Relaxed structures from a DFT study of interstitial F in amorphous In-Zn oxide (In:Zn = 2:1)

They can include metastable forms and reference structures, such as a clean host or a free molecule. Learned potentials proposed many of the starting structures, and made any amorphous part.

A periodic cell (FIn48O96Zn24, charge -1), relaxed in r2SCAN:
169
Lattice="13.0123 0 0 0 13.0123 0 0 0 13.0123" pbc="T T T"
O 6.016 9.096 0.014
O 8.802 8.713 0.141
O 3.678 1.34 0.568
In 2.761 12.284 0.647
O 10.77 6.521 0.652
In 9.38 2.964 0.867
O 2.704 7.914 0.919
O 7.836 11.469 0.949
Zn 7.569 0.506 0.974
Zn 5.77 4.866 1.016
In 4.207 9.394 1.039
O 0.91 5.56 1.054
Zn 9.559 10.543 1.052
O 7.193 6.298 1.168
Zn 1.152 9.191 1.351
O 0.254 12.077 1.359
In 12.177 0.968 1.599
O 0.98 2.237 1.558
F 5.14 11.305 1.643
O 11.318 2.938 1.665
O 3.964 5.477 1.683
In 7.229 8.536 1.761
O 2.591 10.486 1.825
O 8.595 1.544 2.241
In 0.044 4.073 2.247
O 10.835 9.674 2.243
O 10.539 12.625 2.169
O 5.669 3.254 2.362
In 11.21 7.39 2.445
In 4.539 1.376 2.503
O 8.768 4.093 2.54
O 0.37 7.866 2.584
O 5.303 8.508 2.604
O 2.838 0.08 2.743
In 2.321 6.746 2.656
Zn 6.82 11.667 2.741
O 6.314 0.463 2.763
O 8.902 7.729 2.903
In 12.042 11.352 2.926
In 8.004 5.855 3.189
Zn 7.27 2.467 3.28
O 11.563 5.348 3.367
Zn 10.489 3.703 3.46
O 7.629 10.131 3.513
Zn 9.525 0.517 3.612
In 4.446 4.449 3.598
O 12.652 0.527 3.771
In 2.682 11.333 3.846
In 1.578 1.448 3.871
O 0.743 10.526 3.985
O 0.485 3.24 4.098
O 2.606 5.296 4.119
O 6.141 5.632 4.072
In 9.694 9.444 4.06
O 3.659 2.42 4.182
Zn 4.587 8.72 4.341
O 2.651 7.967 4.41
O 11.236 8.021 4.495
O 10.195 2.199 4.643
In 0.464 8.358 4.636
O 11.134 10.989 4.812
O 4.25 10.552 4.869
O 8.884 5.603 5.109
O 8.483 12.542 5.061
O 7.042 2.581 5.194
Zn 0.948 4.63 5.244
Zn 11.884 1.519 5.387
Zn 7.332 10.754 5.357
O 1.815 12.912 5.434
In 10.993 6.194 5.546
O 0.135 6.47 5.694
In 0.056 11.535 5.764
In 4.888 2.275 5.95
In 3.278 6.434 5.905
O 5.118 7.542 5.91
O 5.419 0.155 5.964
In 8.961 3.611 5.998
O 8.95 9.771 5.975
In 6.542 5.831 6.102
O 4.672 4.563 6.232
O 10.933 4.321 6.442
O 0.492 9.411 6.402
In 7.407 0.761 6.497
Zn 4.763 11.49 6.524
In 9.924 11.721 6.47
O 0.181 2.22 6.716
O 11.665 12.902 6.744
O 1.976 5.003 6.796
O 6.53 10.47 7.104
In 1.547 0.716 7.449
O 8.837 2.095 7.372
O 7.649 4.69 7.426
O 10.776 7.409 7.443
O 3.219 2.044 7.495
O 7.407 7.434 7.548
Zn 12.032 8.933 7.54
Zn 0.879 6.504 7.566
In 5.53 8.688 7.63
O 2.657 7.569 7.652
In 9.132 8.66 7.673
O 0.956 11.57 7.718
O 5.946 1.997 7.771
Zn 3.25 3.994 7.751
In 12.07 3.473 7.893
In 1.995 9.64 7.894
O 4.01 10.269 7.88
O 8.491 12.484 7.913
O 10.906 10.428 7.95
Zn 7.201 3.167 8.561
O 12.981 5.158 8.739
O 0.19 8.015 8.847
In 12.071 11.985 8.789
In 4.509 1.093 8.987
Zn 9.447 1.276 8.962
In 7.354 11.165 9.107
O 0.348 0.713 9.245
In 7.774 6.053 9.158
O 3.032 12.622 9.228
O 5.218 7.485 9.257
O 3.098 4.971 9.437
O 9.753 5.597 9.521
In 11.517 6.662 9.478
O 8.591 9.47 9.47
O 10.966 2.859 9.576
O 5.755 12.531 9.611
In 3.198 7.167 9.73
O 10.651 0.117 9.951
O 6.57 4.541 9.964
O 2.511 9.312 9.991
O 7.924 2.059 10.051
In 4.064 10.938 10.062
O 5.927 10 10.436
Zn 1.536 12.597 10.378
In 1.12 4.749 10.546
O 0.109 11.114 10.461
O 4.353 2.286 10.642
In 12.155 1.569 10.719
Zn 7.005 0.579 10.788
Zn 10.417 4.3 10.791
O 11.338 8.275 10.809
In 0.486 8.864 10.816
In 4.64 4.386 10.855
O 7.864 7.111 11.047
O 8.017 11.813 11.077
O 12.091 5.324 11.21
O 1.588 6.801 11.173
In 5.997 7.995 11.192
O 0.607 2.87 11.274
In 9.604 9.282 11.269
Zn 7.572 3.463 11.397
O 4.48 6.512 11.599
In 9.72 12.803 11.855
O 2.773 4.179 12.079
O 1.552 0.145 12.198
O 9.114 4.38 12.277
O 10.518 10.922 12.333
O 4.013 11.086 12.281
Zn 5.107 1.874 12.392
In 6.3 11.184 12.396
O 11.68 0.554 12.496
O 5.946 3.67 12.51
In 12.61 11.514 12.483
O 6.201 0.312 12.561
O 8.771 1.476 12.56
In 1.986 2.277 12.705
O 0.324 9.559 12.739
In 8.839 6.496 12.832
Zn 12.423 6.026 12.904
In 2.845 6.086 12.901

A periodic cell (FIn48O96Zn24, charge -1), relaxed in HSE06:
169
Lattice="13.0123 0 0 0 13.0123 0 0 0 13.0123" pbc="T T T"
O 6.005 9.09 0.024
O 8.788 8.711 0.113
O 3.686 1.348 0.568
In 2.836 12.286 0.615
O 10.759 6.562 0.654
In 9.374 2.956 0.86
O 2.716 7.904 0.938
O 7.812 11.45 0.947
Zn 7.595 0.49 0.962
Zn 5.762 4.868 1.015
Zn 9.544 10.522 1.035
O 0.906 5.558 1.069
In 4.211 9.388 1.055
O 7.186 6.31 1.178
Zn 1.156 9.186 1.333
O 0.189 12.056 1.365
O 0.959 2.233 1.529
In 12.161 0.957 1.582
O 11.312 2.926 1.646
O 3.955 5.48 1.691
F 5.105 11.316 1.668
In 7.219 8.523 1.762
O 2.589 10.502 1.788
O 8.568 1.572 2.245
In 0.031 4.054 2.23
O 10.522 12.65 2.183
O 10.808 9.679 2.262
O 5.65 3.256 2.364
In 4.529 1.379 2.503
O 8.79 4.148 2.472
In 11.21 7.382 2.458
O 0.365 7.877 2.59
O 5.311 8.535 2.62
O 2.829 0.088 2.727
In 2.297 6.732 2.655
Zn 6.806 11.66 2.73
O 6.296 0.467 2.763
O 8.872 7.732 2.913
In 12.002 11.364 2.938
In 7.997 5.851 3.202
Zn 7.217 2.418 3.295
O 11.596 5.347 3.346
Zn 10.462 3.738 3.434
O 7.638 10.15 3.537
Zn 9.521 0.556 3.618
In 4.445 4.445 3.598
O 12.638 0.554 3.748
In 1.563 1.44 3.844
In 2.651 11.34 3.807
O 0.729 10.537 3.982
O 0.535 3.248 4.068
O 2.631 5.308 4.124
O 6.153 5.599 4.101
In 9.684 9.436 4.067
O 3.678 2.41 4.188
Zn 4.553 8.723 4.349
O 2.629 7.951 4.406
O 11.225 8.009 4.489
O 10.193 2.242 4.647
In 0.456 8.365 4.636
O 11.14 10.978 4.824
O 4.177 10.551 4.865
O 8.944 5.555 5.069
O 8.509 12.558 5.087
O 7.031 2.565 5.209
Zn 0.956 4.64 5.228
Zn 11.881 1.526 5.376
Zn 7.377 10.775 5.383
O 1.779 12.939 5.417
In 10.997 6.192 5.553
O 0.128 6.478 5.691
In 0.061 11.525 5.768
In 3.254 6.438 5.909
O 5.096 7.522 5.926
O 5.443 0.136 5.98
In 4.887 2.242 5.954
In 8.97 3.61 6.007
O 8.98 9.764 5.992
In 6.478 5.79 6.131
O 4.655 4.545 6.252
O 0.5 9.41 6.405
In 7.413 0.757 6.514
O 10.925 4.344 6.482
Zn 4.768 11.463 6.504
In 9.945 11.723 6.483
O 0.152 2.25 6.727
O 11.689 12.902 6.728
O 1.97 5.004 6.793
O 6.538 10.436 7.11
In 1.51 0.745 7.413
O 8.821 2.102 7.38
O 7.649 4.694 7.413
O 10.763 7.421 7.447
O 3.209 2.015 7.507
Zn 12.025 8.942 7.544
Zn 0.87 6.504 7.568
O 7.39 7.413 7.574
In 5.525 8.674 7.631
Zn 3.239 3.982 7.749
O 2.64 7.567 7.658
In 9.105 8.636 7.671
O 0.984 11.582 7.703
O 5.924 1.986 7.776
In 12.07 3.504 7.908
In 2.009 9.646 7.886
O 4.018 10.249 7.877
O 8.494 12.468 7.9
O 10.942 10.463 7.953
Zn 7.18 3.161 8.554
O 12.985 5.167 8.76
In 12.1 11.996 8.783
O 0.174 8.015 8.855
In 4.506 1.068 8.997
Zn 9.463 1.33 8.981
In 7.375 11.16 9.105
O 0.373 0.708 9.237
In 7.789 6.036 9.165
O 5.183 7.531 9.28
O 3.076 12.582 9.293
O 3.092 4.967 9.443
O 9.764 5.615 9.532
In 11.525 6.67 9.488
O 8.624 9.471 9.466
O 10.993 2.868 9.59
O 5.79 12.527 9.59
In 3.185 7.164 9.73
O 10.673 0.136 9.927
O 6.549 4.551 9.94
O 2.503 9.314 9.977
O 7.928 2.082 10.067
In 4.093 10.909 10.06
Zn 1.547 12.591 10.386
O 5.954 9.999 10.454
O 0.105 11.124 10.466
O 4.382 2.289 10.626
In 1.127 4.753 10.561
In 12.183 1.567 10.705
Zn 7.025 0.572 10.778
Zn 10.434 4.318 10.803
O 11.346 8.275 10.812
In 0.489 8.877 10.799
In 4.628 4.384 10.853
O 7.833 7.073 11.059
O 8.041 11.815 11.069
O 0.637 2.859 11.248
O 12.11 5.331 11.224
O 1.603 6.798 11.175
In 5.992 7.986 11.204
In 9.625 9.282 11.266
Zn 7.556 3.506 11.382
O 4.478 6.503 11.602
In 9.753 12.799 11.817
O 2.769 4.176 12.091
O 1.581 0.133 12.218
O 9.112 4.382 12.277
O 10.52 10.922 12.328
O 4.052 11.08 12.275
Zn 5.114 1.874 12.384
In 6.319 11.179 12.38
O 6.213 0.31 12.549
O 11.708 0.543 12.465
O 5.936 3.684 12.5
In 12.614 11.5 12.487
O 8.817 1.438 12.578
In 1.982 2.27 12.707
O 0.332 9.55 12.717
In 8.826 6.494 12.847
In 2.854 6.084 12.905
Zn 12.415 6.052 12.917
